Relaxed structures: MgAg2GaF7

In MgAg2GaF7, one F atom in 28 (next to 1 Ga) was replaced by O, Cl or Br. All runs used one cell of 44 atoms, in which the atoms and the lattice relaxed.

MgAg2GaF7 (Imma), relaxed in HSE06:
{"group": "Imma", "cell": {"a": 7.309, "b": 10.281, "c": 7.77}, "sites": [["Ag", "4a", 0, 0, 0], ["Ag", "4d", 0.25, 0.25, 0.75], ["F", "4e", 0, 0.25, 0.1577], ["F", "8h", 0, 0.0913, 0.7143], ["F", "16j", 0.1869, 0.1135, 0.4244], ["Ga", "4b", 0, 0, 0.5], ["Mg", "4c", 0.25, 0.25, 0.25]]}

MgAg2GaF7 (Imma), relaxed in PBEsol:
{"group": "Imma", "cell": {"a": 7.249, "b": 10.216, "c": 7.684}, "sites": [["Ag", "4a", 0, 0, 0], ["Ag", "4d", 0.25, 0.25, 0.75], ["F", "4e", 0, 0.25, 0.1554], ["F", "8h", 0, 0.0926, 0.7187], ["F", "16j", 0.1894, 0.114, 0.4267], ["Ga", "4b", 0, 0, 0.5], ["Mg", "4c", 0.25, 0.25, 0.25]]}

MgAg2GaF7 (Imma), relaxed in r2SCAN:
{"group": "Imma", "cell": {"a": 7.254, "b": 10.188, "c": 7.673}, "sites": [["Ag", "4a", 0, 0, 0], ["Ag", "4d", 0.25, 0.25, 0.75], ["F", "4e", 0, 0.25, 0.1547], ["F", "8h", 0, 0.0919, 0.7169], ["F", "16j", 0.1882, 0.1141, 0.4256], ["Ga", "4b", 0, 0, 0.5], ["Mg", "4c", 0.25, 0.25, 0.25]]}

MgAg2GaF7 (Imma), relaxed in r2SCAN+D4:
{"group": "Imma", "cell": {"a": 7.236, "b": 10.16, "c": 7.64}, "sites": [["Ag", "4a", 0, 0, 0], ["Ag", "4d", 0.25, 0.25, 0.75], ["F", "4e", 0, 0.25, 0.154], ["F", "8h", 0, 0.092, 0.7175], ["F", "16j", 0.1884, 0.1143, 0.4259], ["Ga", "4b", 0, 0, 0.5], ["Mg", "4c", 0.25, 0.25, 0.25]]}

O substituting for F (next to 1 Ga) in MgAg2GaF7 (Imma), 1 in 28, spin-polarized, relaxed in HSE06:
44
Lattice="7.306 0 0 0 -0.0099 -7.6426 0 10.3195 0.0128" pbc="T T T"
Ag 0 5.114 -7.614
Ga 3.653 5.088 -7.559
Ag 0 10.291 -7.522
F 2.272 9.093 -7.104
F 5.034 9.093 -7.104
F 2.287 6.242 -6.944
F 5.019 6.242 -6.944
F 0 7.818 -6.42
F 3.653 0.879 -6.067
F 3.653 4.072 -5.931
Ag 1.7 2.472 -5.84
Ag 5.606 2.472 -5.84
O 0 0.934 -5.691
Mg 1.836 7.735 -5.701
Mg 5.47 7.735 -5.701
F 0 4.295 -5.403
F 3.653 7.779 -4.985
F 1.362 6.393 -4.307
F 5.944 6.393 -4.307
F 1.366 9.152 -4.345
F 5.94 9.152 -4.345
Ga 0 0.078 -3.934
Ag 3.653 0.117 -3.829
Ag 3.653 5.1 -3.775
Ga 0 5.203 -3.75
F 1.36 1.275 -3.364
F 5.946 1.275 -3.364
F 1.362 4.058 -3.144
F 5.944 4.058 -3.144
F 3.653 2.591 -2.616
F 0 6.166 -2.088
F 0 9.6 -2.103
Ag 1.83 7.769 -2.035
Ag 5.476 7.769 -2.035
Mg 1.819 2.573 -1.913
Mg 5.487 2.573 -1.913
F 3.653 9.321 -1.698
F 3.653 6.051 -1.563
F 0 2.515 -1.171
F 2.274 1.084 -0.669
F 5.032 1.084 -0.669
F 2.287 3.916 -0.503
F 5.019 3.916 -0.503
Ga 3.653 10.266 -0.042

O substituting for F (next to 1 Ga) in MgAg2GaF7 (Imma), 1 in 28, spin-polarized, relaxed in PBEsol:
44
Lattice="7.2444 0 0 0 -0.0189 -7.5903 0 10.2013 0.025" pbc="T T T"
Ag 0 4.938 -7.498
Ga 3.622 4.947 -7.418
F 2.26 8.856 -7.174
F 4.984 8.856 -7.174
F 2.243 6.019 -6.734
F 5.001 6.019 -6.734
F 0 7.62 -6.383
F 3.622 0.823 -6.094
Ag 1.691 2.417 -5.797
Ag 5.553 2.417 -5.797
F 3.622 3.822 -5.773
O 0 1.057 -5.737
Mg 1.812 7.637 -5.661
Mg 5.432 7.637 -5.661
F 0 4.267 -5.275
F 3.622 7.659 -4.929
F 1.393 9.142 -4.419
F 5.851 9.142 -4.419
F 1.352 6.42 -4.147
F 5.893 6.42 -4.147
Ga 0 0.148 -4.013
Ag 3.622 0.222 -3.842
Ag 3.622 5.2 -3.739
Ga 0 5.196 -3.627
F 1.365 1.338 -3.407
F 5.879 1.338 -3.407
F 1.403 4.1 -3.043
F 5.841 4.1 -3.043
F 3.622 2.588 -2.624
F 0 9.511 -2.175
Ag 1.796 7.705 -2.002
Ag 5.448 7.705 -2.002
Mg 1.813 2.551 -1.905
Mg 5.432 2.551 -1.905
F 0 6.13 -1.922
F 3.622 9.176 -1.82
F 3.622 5.958 -1.447
F 0 2.511 -1.167
F 2.24 1.007 -0.742
F 5.005 1.007 -0.742
F 2.263 3.774 -0.399
F 4.982 3.774 -0.399
Ga 3.622 10.079 -0.113
Ag 0 0.033 -0.008

O substituting for F (next to 1 Ga) in MgAg2GaF7 (Imma), 1 in 28, spin-polarized, relaxed in r2SCAN:
44
Lattice="7.2419 0 0 0 -0.0175 -7.5706 0 10.2086 0.023" pbc="T T T"
Ag 0 4.958 -7.528
Ag 0 10.159 -7.517
Ga 3.621 4.983 -7.431
F 2.259 8.916 -7.1
F 4.983 8.916 -7.1
F 2.248 6.09 -6.79
F 4.994 6.09 -6.79
F 0 7.694 -6.376
F 3.621 0.843 -6.047
Ag 1.67 2.453 -5.765
Ag 5.572 2.453 -5.765
F 3.621 3.923 -5.8
O 0 0.967 -5.697
Mg 1.815 7.646 -5.644
Mg 5.427 7.646 -5.644
F 0 4.269 -5.301
F 3.621 7.671 -4.91
F 1.379 9.094 -4.348
F 5.862 9.094 -4.348
F 1.351 6.379 -4.195
F 5.891 6.379 -4.195
Ga 0 0.113 -3.963
Ag 3.621 0.175 -3.816
Ga 0 5.18 -3.654
Ag 3.621 5.157 -3.742
F 1.352 1.307 -3.369
F 5.889 1.307 -3.369
F 1.377 4.061 -3.067
F 5.865 4.061 -3.067
F 3.621 2.58 -2.616
F 0 9.503 -2.132
F 0 6.127 -1.982
Ag 1.812 7.7 -2.004
Ag 5.43 7.7 -2.004
Mg 1.809 2.546 -1.897
Mg 5.433 2.546 -1.897
F 3.621 9.207 -1.752
F 3.621 5.973 -1.487
F 0 2.503 -1.147
F 2.238 1.034 -0.706
F 5.004 1.034 -0.706
F 2.267 3.814 -0.439
F 4.975 3.814 -0.439
Ga 3.621 10.124 -0.074

O substituting for F (next to 1 Ga) in MgAg2GaF7 (Imma), 1 in 28, spin-polarized, relaxed in r2SCAN+D4:
44
Lattice="7.2226 0 0 0 -0.0177 -7.5401 0 10.1776 0.0233" pbc="T T T"
Ag 0 4.926 -7.499
Ag 0 10.121 -7.491
Ga 3.611 4.965 -7.397
F 2.252 8.881 -7.078
F 4.97 8.881 -7.078
F 2.237 6.067 -6.758
F 4.985 6.067 -6.758
F 0 7.673 -6.359
F 3.611 0.842 -6.026
F 3.611 3.907 -5.767
O 0 0.965 -5.681
Ag 1.667 2.448 -5.738
Ag 5.556 2.448 -5.738
Mg 1.809 7.623 -5.622
Mg 5.413 7.623 -5.622
F 0 4.257 -5.277
F 3.611 7.647 -4.888
F 1.38 9.068 -4.333
F 5.842 9.068 -4.333
F 1.346 6.367 -4.173
F 5.876 6.367 -4.173
Ga 0 0.113 -3.953
Ag 3.611 0.181 -3.804
Ag 3.611 5.157 -3.729
Ga 0 5.168 -3.634
F 1.349 1.308 -3.359
F 5.874 1.308 -3.359
F 1.378 4.052 -3.051
F 5.845 4.052 -3.051
F 3.611 2.571 -2.612
F 0 9.473 -2.125
F 0 6.11 -1.963
Ag 1.805 7.676 -1.983
Ag 5.418 7.676 -1.983
Mg 1.805 2.538 -1.89
Mg 5.418 2.538 -1.89
F 3.611 9.177 -1.754
F 3.611 5.957 -1.478
F 0 2.496 -1.14
F 2.228 1.027 -0.708
F 4.995 1.027 -0.708
F 2.262 3.796 -0.434
F 4.961 3.796 -0.434
Ga 3.611 10.091 -0.079

Cl substituting for F (next to 1 Ga) in MgAg2GaF7 (Imma), 1 in 28, relaxed in HSE06:
44
Lattice="7.3285 0 0 0 0.0079 -7.8743 0 10.3453 -0.0105" pbc="T T T"
Ga 3.664 10.337 -7.869
F 2.294 6.36 -7.259
F 5.034 6.36 -7.259
F 2.314 9.152 -7.258
F 5.015 9.152 -7.258
F 0 7.75 -6.547
F 3.664 0.916 -6.192
Ag 1.883 2.74 -6.211
Ag 5.446 2.74 -6.211
F 3.664 4.292 -6.207
Mg 1.849 7.757 -5.881
Mg 5.479 7.757 -5.881
Cl 0 1.147 -5.845
F 0 4.403 -5.628
F 3.664 7.764 -5.153
F 1.392 6.377 -4.463
F 5.936 6.377 -4.463
F 1.365 9.159 -4.481
F 5.963 9.159 -4.481
Ag 3.664 0.147 -3.914
Ag 3.664 5.015 -3.882
Ga 0 5.179 -3.919
Ga 0 10.27 -3.796
F 1.366 3.988 -3.339
F 5.962 3.988 -3.339
F 1.349 1.079 -3.179
F 5.98 1.079 -3.179
F 3.664 2.596 -2.676
F 0 6.093 -2.246
Ag 1.924 7.718 -2.219
Ag 5.404 7.718 -2.219
F 0 9.245 -2.212
Mg 1.821 2.588 -1.946
Mg 5.507 2.588 -1.946
F 3.664 6.114 -1.686
F 3.664 9.41 -1.681
F 0 2.686 -1.24
F 2.317 1.18 -0.59
F 5.011 1.18 -0.59
F 2.321 4.019 -0.598
F 5.008 4.019 -0.598
Ag 0 5.225 -0.009
Ga 3.664 5.229 -0.011
Ag 0 10.059 -0.042

Cl substituting for F (next to 1 Ga) in MgAg2GaF7 (Imma), 1 in 28, relaxed in PBEsol:
44
Lattice="7.2693 0 0 0 -0.0084 -7.7855 0 10.2769 0.011" pbc="T T T"
Ag 0 4.987 -7.778
Ga 3.635 5.165 -7.744
F 2.292 9.021 -7.224
F 4.977 9.021 -7.224
F 2.242 6.241 -7.11
F 5.027 6.241 -7.11
F 0 7.704 -6.471
F 3.635 0.874 -6.121
Ag 1.849 2.709 -6.124
Ag 5.421 2.709 -6.124
F 3.635 4.177 -6.053
Cl 0 1.158 -5.872
Mg 1.832 7.691 -5.802
Mg 5.437 7.691 -5.802
F 0 4.4 -5.516
F 3.635 7.676 -5.055
F 1.381 9.126 -4.448
F 5.888 9.126 -4.448
F 1.388 6.385 -4.327
F 5.881 6.385 -4.327
Ag 3.635 0.184 -3.881
Ag 3.635 5.091 -3.82
Ga 0 5.173 -3.799
Ga 0 10.219 -3.77
F 1.393 4 -3.267
F 5.877 4 -3.267
F 1.347 1.109 -3.2
F 5.923 1.109 -3.2
F 3.635 2.565 -2.681
Ag 1.929 7.684 -2.215
Ag 5.34 7.684 -2.215
F 0 9.187 -2.176
F 0 6.08 -2.109
Mg 1.817 2.567 -1.93
Mg 5.453 2.567 -1.93
F 3.635 9.34 -1.726
F 3.635 6.087 -1.627
F 0 2.695 -1.217
F 2.271 1.143 -0.602
F 4.999 1.143 -0.602
F 2.307 3.949 -0.549
F 4.962 3.949 -0.549
Ag 0 9.928 -0.008
Ga 3.635 10.244 -0.006

Cl substituting for F (next to 1 Ga) in MgAg2GaF7 (Imma), 1 in 28, relaxed in r2SCAN:
44
Lattice="7.2698 0 0 0 0.007 -7.7796 0 10.2509 -0.0093" pbc="T T T"
Ga 3.635 0.014 -7.733
F 2.264 6.335 -7.219
F 5.005 6.335 -7.219
F 2.286 9.086 -7.151
F 4.984 9.086 -7.151
F 0 7.676 -6.49
F 3.635 0.931 -6.058
Ag 1.882 2.745 -6.111
Ag 5.388 2.745 -6.111
F 3.635 4.297 -6.128
Cl 0 1.141 -5.765
Mg 1.833 7.68 -5.816
Mg 5.436 7.68 -5.816
F 0 4.351 -5.595
F 3.635 7.678 -5.066
F 1.396 6.299 -4.421
F 5.874 6.299 -4.421
F 1.365 9.048 -4.414
F 5.904 9.048 -4.414
Ag 3.635 0.089 -3.853
Ga 0 5.119 -3.881
Ag 3.635 4.957 -3.84
Ga 0 10.163 -3.745
F 1.359 3.918 -3.327
F 5.911 3.918 -3.327
F 1.351 1.037 -3.103
F 5.919 1.037 -3.103
F 3.635 2.56 -2.663
F 0 6.036 -2.217
Ag 1.928 7.656 -2.222
Ag 5.341 7.656 -2.222
F 0 9.113 -2.17
Mg 1.809 2.561 -1.918
Mg 5.461 2.561 -1.918
F 3.635 6.069 -1.719
F 3.635 9.347 -1.65
F 0 2.674 -1.197
F 2.297 3.994 -0.604
F 4.973 3.994 -0.604
F 2.288 1.202 -0.535
F 4.982 1.202 -0.535
Ag 0 9.978 -0.056
Ag 0 5.154 -0.028
Ga 3.635 5.203 -0.036

Cl substituting for F (next to 1 Ga) in MgAg2GaF7 (Imma), 1 in 28, relaxed in r2SCAN+D4:
44
Lattice="7.2524 0 0 0 0.0059 -7.7427 0 10.2201 -0.0078" pbc="T T T"
Ga 3.626 0.015 -7.694
F 2.257 6.321 -7.196
F 4.996 6.321 -7.196
F 2.278 9.057 -7.119
F 4.974 9.057 -7.119
F 0 7.65 -6.468
Ag 1.885 2.738 -6.053
Ag 5.367 2.738 -6.053
F 3.626 4.292 -6.093
F 3.626 0.929 -6.02
Mg 1.828 7.655 -5.79
Mg 5.424 7.655 -5.79
Cl 0 1.14 -5.742
F 0 4.334 -5.576
F 3.626 7.65 -5.039
F 1.394 6.278 -4.401
F 5.858 6.278 -4.401
F 1.364 9.018 -4.396
F 5.888 9.018 -4.396
Ga 0 5.102 -3.863
Ag 3.626 0.076 -3.834
Ag 3.626 4.944 -3.821
Ga 0 10.132 -3.731
F 1.356 3.899 -3.318
F 5.896 3.899 -3.318
F 1.35 1.032 -3.089
F 5.902 1.032 -3.089
F 3.626 2.552 -2.657
F 0 6.018 -2.203
Ag 1.92 7.634 -2.193
Ag 5.332 7.634 -2.193
F 0 9.081 -2.159
Mg 1.805 2.552 -1.909
Mg 5.448 2.552 -1.909
F 3.626 6.052 -1.72
F 3.626 9.321 -1.645
F 0 2.664 -1.187
F 2.29 3.981 -0.601
F 4.962 3.981 -0.601
F 2.28 1.202 -0.527
F 4.972 1.202 -0.527
Ag 0 9.956 -0.06
Ag 0 5.137 -0.03
Ga 3.626 5.188 -0.04

Br substituting for F (next to 1 Ga) in MgAg2GaF7 (Imma), 1 in 28, relaxed in HSE06:
44
Lattice="7.3408 0 0 0 0.0139 -7.9109 0 10.377 -0.0184" pbc="T T T"
Ga 3.67 10.378 -7.905
F 2.294 6.402 -7.316
F 5.047 6.402 -7.316
F 2.325 9.186 -7.282
F 5.016 9.186 -7.282
F 0 7.777 -6.561
Ag 1.936 2.816 -6.26
Ag 5.405 2.816 -6.26
F 3.67 0.918 -6.215
F 3.67 4.37 -6.248
Br 0 1.191 -5.922
Mg 1.856 7.78 -5.91
Mg 5.485 7.78 -5.91
F 0 4.464 -5.66
F 3.67 7.779 -5.185
F 1.4 6.398 -4.48
F 5.941 6.398 -4.48
F 1.37 9.174 -4.488
F 5.97 9.174 -4.488
Ag 3.67 0.167 -3.926
Ag 3.67 5.005 -3.888
Ga 0 5.196 -3.939
Ga 0 10.274 -3.781
F 1.368 3.994 -3.364
F 5.973 3.994 -3.364
F 1.347 1.05 -3.145
F 5.994 1.05 -3.145
F 3.67 2.604 -2.691
F 0 6.101 -2.266
Ag 1.949 7.734 -2.278
Ag 5.392 7.734 -2.278
F 0 9.219 -2.225
Mg 1.824 2.595 -1.951
Mg 5.516 2.595 -1.951
F 3.67 6.14 -1.712
F 3.67 9.441 -1.681
F 0 2.732 -1.26
F 2.333 1.192 -0.591
F 5.008 1.192 -0.591
F 2.337 4.047 -0.614
F 5.004 4.047 -0.614
Ag 0 9.985 -0.066
Ag 0 5.213 -0.028
Ga 3.67 5.274 -0.032

Br substituting for F (next to 1 Ga) in MgAg2GaF7 (Imma), 1 in 28, relaxed in PBEsol:
44
Lattice="7.2828 0 0 0 -0.0075 -7.8234 0 10.3067 0.0098" pbc="T T T"
Ga 3.641 5.209 -7.803
F 2.243 6.278 -7.169
F 5.04 6.278 -7.169
F 2.305 9.05 -7.243
F 4.978 9.05 -7.243
F 0 7.721 -6.482
F 3.641 0.87 -6.144
Ag 1.909 2.787 -6.127
Ag 5.374 2.787 -6.127
F 3.641 4.263 -6.084
Br 0 1.185 -5.965
Mg 1.84 7.706 -5.828
Mg 5.443 7.706 -5.828
F 0 4.453 -5.542
F 3.641 7.672 -5.084
F 1.391 9.137 -4.456
F 5.892 9.137 -4.456
F 1.394 6.399 -4.344
F 5.888 6.399 -4.344
Ag 3.641 0.207 -3.89
Ag 3.641 5.096 -3.819
Ga 0 5.186 -3.811
Ga 0 10.223 -3.764
F 1.396 4 -3.293
F 5.887 4 -3.293
F 1.346 1.079 -3.171
F 5.937 1.079 -3.171
F 3.641 2.577 -2.7
Ag 1.957 7.705 -2.269
Ag 5.326 7.705 -2.269
F 0 9.154 -2.202
F 0 6.081 -2.123
Mg 1.823 2.573 -1.933
Mg 5.46 2.573 -1.933
F 3.641 9.369 -1.723
F 3.641 6.116 -1.648
F 0 2.733 -1.24
F 2.288 1.153 -0.606
F 4.995 1.153 -0.606
F 2.323 3.974 -0.561
F 4.96 3.974 -0.561
Ag 0 4.98 0.002
Ag 0 9.843 -0.047
Ga 3.641 10.279 0

Br substituting for F (next to 1 Ga) in MgAg2GaF7 (Imma), 1 in 28, relaxed in r2SCAN:
44
Lattice="7.2803 0 0 0 0.0176 -7.8121 0 10.2824 -0.0232" pbc="T T T"
Ga 3.64 0.034 -7.748
F 2.265 6.398 -7.301
F 5.016 6.398 -7.301
F 2.295 9.132 -7.17
F 4.985 9.132 -7.17
F 0 7.701 -6.506
F 3.64 4.412 -6.175
F 3.64 0.94 -6.066
Ag 1.948 2.833 -6.144
Ag 5.332 2.833 -6.144
Br 0 1.198 -5.832
Mg 1.84 7.703 -5.849
Mg 5.44 7.703 -5.849
F 0 4.412 -5.634
F 3.64 7.699 -5.103
F 1.407 6.314 -4.447
F 5.874 6.314 -4.447
F 1.37 9.063 -4.427
F 5.911 9.063 -4.427
Ag 3.64 0.09 -3.858
Ga 0 5.136 -3.906
Ag 3.64 4.907 -3.848
Ga 0 10.165 -3.732
F 1.356 3.918 -3.355
F 5.924 3.918 -3.355
F 1.35 1 -3.056
F 5.93 1 -3.056
F 3.64 2.565 -2.675
Ag 1.956 7.674 -2.282
Ag 5.324 7.674 -2.282
F 0 6.044 -2.244
F 0 9.079 -2.191
Mg 1.81 2.566 -1.92
Mg 5.47 2.566 -1.92
F 3.64 6.086 -1.769
F 3.64 9.384 -1.648
F 0 2.719 -1.215
F 2.311 4.025 -0.625
F 4.969 4.025 -0.625
F 2.305 1.222 -0.526
F 4.976 1.222 -0.526
Ag 0 5.155 -0.051
Ga 3.64 5.256 -0.075
Ag 0 9.906 -0.086

Br substituting for F (next to 1 Ga) in MgAg2GaF7 (Imma), 1 in 28, relaxed in r2SCAN+D4:
44
Lattice="7.2604 0 0 0 0.0191 -7.7737 0 10.2509 -0.0251" pbc="T T T"
Ga 3.63 0.043 -7.698
F 2.257 6.401 -7.297
F 5.003 6.401 -7.297
F 2.285 9.115 -7.127
F 4.976 9.115 -7.127
F 0 7.673 -6.486
F 3.63 4.429 -6.153
Ag 1.956 2.834 -6.094
Ag 5.304 2.834 -6.094
F 3.63 0.945 -6.014
Br 0 1.204 -5.79
Mg 1.835 7.677 -5.826
Mg 5.426 7.677 -5.826
F 0 4.393 -5.624
F 3.63 7.672 -5.08
F 1.408 6.283 -4.438
F 5.852 6.283 -4.438
F 1.367 9.026 -4.405
F 5.894 9.026 -4.405
Ga 0 5.115 -3.897
Ag 3.63 0.064 -3.833
Ag 3.63 4.866 -3.835
Ga 0 10.128 -3.713
F 1.35 3.89 -3.35
F 5.911 3.89 -3.35
F 1.351 0.985 -3.026
F 5.909 0.985 -3.026
F 3.63 2.553 -2.667
Ag 1.95 7.651 -2.26
Ag 5.31 7.651 -2.26
F 0 6.025 -2.241
F 0 9.04 -2.173
Mg 1.805 2.556 -1.908
Mg 5.456 2.556 -1.908
F 3.63 6.064 -1.791
F 3.63 9.361 -1.634
F 0 2.71 -1.201
F 2.302 4.017 -0.629
F 4.958 4.017 -0.629
F 2.297 1.231 -0.506
F 4.964 1.231 -0.506
Ag 0 5.154 -0.057
Ga 3.63 5.25 -0.093
Ag 0 9.896 -0.087
